Relaxed point defects in Be3B2O3N2 (R3m)

Each is one defect in a periodic cell, named by the atoms that it adds and removes. Nearby atoms may have rearranged, and its site needn't be the most stable one. Unless it was free, the lattice is the bulk crystal's, which may come from another functional.

Li in place of one Be atom (B26Be38LiN26O39, charge +1), loosely relaxed in r2SCAN:
130
Lattice="-6.526 -6.7821 0 2.6104 -9.0427 0 -1.3052 0.7536 10.8924" pbc="T T T"
Be -3.916 -11.305 0.001
Be -5.223 -9.059 0.003
Be -0.001 -9.046 0
Be 2.6 -9.038 0.002
Be 1.307 -6.784 0.003
Be -0.003 -4.523 0.001
O -5.225 -9.177 1.548
O -6.641 -6.72 1.548
O -3.795 -6.717 1.541
O -2.605 -13.575 1.594
O -3.902 -11.332 1.601
O -1.308 -11.308 1.598
O -2.619 -9.05 1.593
O -0.031 -9.048 1.6
O -1.281 -6.79 1.596
O 1.297 -6.767 1.602
O -2.596 -4.497 1.595
O -0.015 -4.542 1.599
O -1.305 -2.256 1.596
Be -3.923 -14.332 2.178
Be -2.608 -12.074 2.189
Be -3.934 -9.806 2.174
Be -1.32 -9.799 2.19
Be 1.308 -9.782 2.175
Li -5.21 -7.532 2.163
Be -2.609 -7.527 2.168
Be 0.006 -7.54 2.193
Be -3.898 -5.285 2.167
Be -1.309 -5.284 2.187
Be 1.301 -5.275 2.191
Be -2.604 -3.006 2.188
Be 0.01 -3.019 2.173
N -3.917 -14.334 3.931
N -5.23 -12.064 3.927
N -2.618 -12.063 3.921
N -3.934 -9.803 3.924
N -1.317 -9.807 3.922
N -2.617 -7.546 3.921
N -0.003 -7.547 3.931
N -3.922 -5.28 3.92
N -1.316 -5.28 3.923
N -2.621 -3.02 3.922
N -0.018 -3.02 3.927
N -1.314 -0.768 3.929
N -5.238 -7.55 4.069
B -2.593 -13.55 4.402
B -3.897 -11.287 4.41
B -1.284 -11.286 4.414
B -5.193 -9.03 4.426
B -2.591 -9.033 4.401
B 0.022 -9.032 4.407
B -6.501 -6.77 4.427
B -3.875 -6.762 4.367
B -1.285 -6.772 4.394
B 1.327 -6.773 4.402
B -2.594 -4.504 4.402
B 0.021 -4.504 4.408
B -1.282 -2.241 4.418
N -1.304 -6.781 6.048
N -3.914 -11.299 6.055
N -1.304 -11.302 6.057
N -5.229 -9.051 6.076
N -2.61 -9.041 6.052
N 0.002 -9.036 6.055
N -6.536 -6.777 6.077
N -3.916 -6.782 6.054
N 1.308 -6.78 6.051
N -5.217 -4.524 6.053
N -2.605 -4.521 6.053
N 0.002 -4.523 6.053
N -1.302 -2.257 6.061
B -3.922 -14.314 6.529
B -5.223 -12.061 6.52
B -2.614 -12.062 6.515
B -3.915 -9.801 6.524
B -1.304 -9.795 6.516
B -5.227 -7.537 6.534
B -2.609 -7.54 6.515
B -0.003 -7.532 6.522
B -3.916 -5.276 6.515
B -1.304 -5.279 6.518
B -2.61 -3.016 6.517
B -0.003 -3.022 6.531
B -1.31 -0.749 6.532
O -5.222 -12.054 8.076
O -2.611 -12.056 8.071
O -3.914 -9.801 8.076
O -1.31 -9.799 8.071
O -5.225 -7.537 8.084
O -2.61 -7.541 8.073
O -0.002 -7.536 8.078
O -6.528 -5.273 8.081
O -3.917 -5.276 8.072
O -1.308 -5.277 8.079
O -2.617 -3.017 8.073
O -0.007 -3.019 8.083
O -1.312 -0.757 8.084
Be -5.223 -13.561 8.686
Be -3.916 -11.307 8.691
Be -1.308 -11.304 8.688
Be -5.222 -9.049 8.687
Be -2.611 -9.045 8.69
Be -0.006 -9.045 8.687
Be -6.532 -6.782 8.703
Be -3.913 -6.785 8.683
Be -1.305 -6.784 8.689
Be -5.221 -4.519 8.683
Be -2.613 -4.523 8.688
Be -0.003 -4.524 8.693
Be -1.313 -2.264 8.689
O -5.222 -13.556 10.262
O -3.915 -11.306 10.274
O -5.215 -9.05 10.262
O -2.612 -9.047 10.274
O -0.011 -9.046 10.263
O -6.525 -6.785 10.283
O -3.907 -6.79 10.258
O -1.302 -6.785 10.274
O -5.219 -4.512 10.258
O -2.613 -4.526 10.273
O -0.002 -4.522 10.277
O -3.918 -2.26 10.272
O -1.318 -2.268 10.264
Be -3.915 -12.819 10.885
Be -2.612 -10.553 10.889
Be -3.921 -8.291 10.885
Be -5.207 -6.023 10.891
Be -2.61 -6.034 10.89
Be -3.916 -3.768 10.889
Be -2.609 -1.504 10.887

Li in place of one Be atom (B26Be38LiN26O39, atomic moments summing to 0.7 μB), loosely relaxed in r2SCAN:
130
Lattice="-6.526 -6.7821 0 2.6104 -9.0427 0 -1.3052 0.7536 10.8924" pbc="T T T"
Be -3.913 -11.307 0.002
Be -1.304 -11.305 -0.001
Be -5.222 -9.058 0.009
Be -0.001 -9.045 0.001
Be 2.597 -9.035 0.009
Be -3.903 -6.775 0.009
Be -1.303 -6.785 0.002
Be 1.308 -6.781 0.002
Be -2.61 -4.521 0
Be -0.002 -4.522 0.002
O -2.604 -13.57 1.592
O -3.9 -11.33 1.596
O -1.304 -11.305 1.596
O -5.221 -9.171 1.556
O -2.617 -9.047 1.593
O -0.03 -9.044 1.596
O -1.283 -6.786 1.596
O 1.297 -6.763 1.596
O -6.637 -6.718 1.556
O -3.805 -6.72 1.556
O -2.596 -4.497 1.595
O -0.013 -4.54 1.596
O -1.304 -2.254 1.592
Be -3.926 -14.321 2.183
Be -5.223 -12.054 2.202
Be -2.605 -12.07 2.203
Be -3.928 -9.809 2.184
Be -1.317 -9.796 2.203
Be 1.301 -9.78 2.183
Li -5.222 -7.536 2.175
Be -2.608 -7.526 2.183
Be 0.005 -7.536 2.202
Be -3.898 -5.28 2.183
Be -1.307 -5.28 2.201
Be -2.603 -3.005 2.203
Be 0.008 -3.022 2.183
N -3.911 -14.319 3.924
N -5.22 -12.056 3.925
N -2.608 -12.059 3.923
N -3.917 -9.795 3.924
N -1.306 -9.797 3.924
N -2.612 -7.539 3.924
N 0.002 -7.536 3.926
N -3.916 -5.278 3.924
N -1.305 -5.275 3.925
N -2.61 -3.012 3.924
N -0.001 -3.01 3.924
N -1.302 -0.753 3.923
N -5.221 -7.536 4.158
B -2.608 -13.563 4.378
B -3.914 -11.31 4.374
B -1.305 -11.305 4.378
B -5.223 -9.1 4.4
B -2.609 -9.049 4.377
B -0.004 -9.042 4.375
B -6.575 -6.754 4.4
B -3.865 -6.757 4.399
B -1.301 -6.783 4.372
B 1.304 -6.78 4.374
B -2.607 -4.52 4.373
B -0.001 -4.526 4.373
B -1.31 -2.262 4.378
N -3.915 -11.304 6.055
N -1.305 -11.305 6.057
N -5.223 -9.043 6.076
N -2.61 -9.045 6.056
N 0.001 -9.045 6.057
N -6.524 -6.783 6.076
N -3.915 -6.785 6.076
N -1.304 -6.786 6.055
N 1.307 -6.781 6.056
N -5.219 -4.523 6.058
N -2.611 -4.524 6.055
N -0.003 -4.523 6.055
N -1.306 -2.261 6.059
B -3.915 -14.308 6.515
B -5.222 -12.055 6.506
B -2.61 -12.056 6.505
B -3.908 -9.802 6.512
B -1.304 -9.798 6.505
B -5.22 -7.536 6.55
B -2.599 -7.542 6.514
B 0.002 -7.535 6.507
B -3.913 -5.267 6.514
B -1.305 -5.278 6.507
B -2.612 -3.017 6.506
B -0.009 -3.022 6.514
B -1.312 -0.757 6.515
O -5.22 -12.055 8.083
O -2.61 -12.057 8.081
O -3.913 -9.798 8.083
O -1.306 -9.798 8.081
O -5.221 -7.536 8.102
O -2.607 -7.538 8.084
O 0.002 -7.536 8.083
O -6.525 -5.276 8.085
O -3.914 -5.276 8.084
O -1.305 -5.276 8.086
O -2.612 -3.016 8.082
O -0.001 -3.015 8.084
O -1.304 -0.753 8.086
Be -5.221 -13.561 8.682
Be -3.914 -11.307 8.684
Be -1.305 -11.304 8.683
Be -5.22 -9.051 8.689
Be -2.608 -9.046 8.686
Be -0.003 -9.043 8.682
Be -6.531 -6.779 8.706
Be -3.908 -6.782 8.689
Be -1.301 -6.783 8.686
Be -5.22 -4.519 8.682
Be -2.609 -4.521 8.686
Be 0 -4.523 8.686
Be -1.309 -2.262 8.683
O -5.22 -13.555 10.265
O -3.913 -11.304 10.275
O -5.215 -9.049 10.268
O -2.611 -9.046 10.275
O -0.008 -9.045 10.264
O -6.526 -6.782 10.292
O -3.907 -6.788 10.269
O -1.301 -6.783 10.277
O -5.218 -4.514 10.265
O -2.612 -4.524 10.276
O -0.001 -4.519 10.276
O -3.916 -2.26 10.274
O -1.313 -2.266 10.265
Be -3.913 -12.816 10.887
Be -3.919 -8.291 10.89
Be -2.608 -1.504 10.887
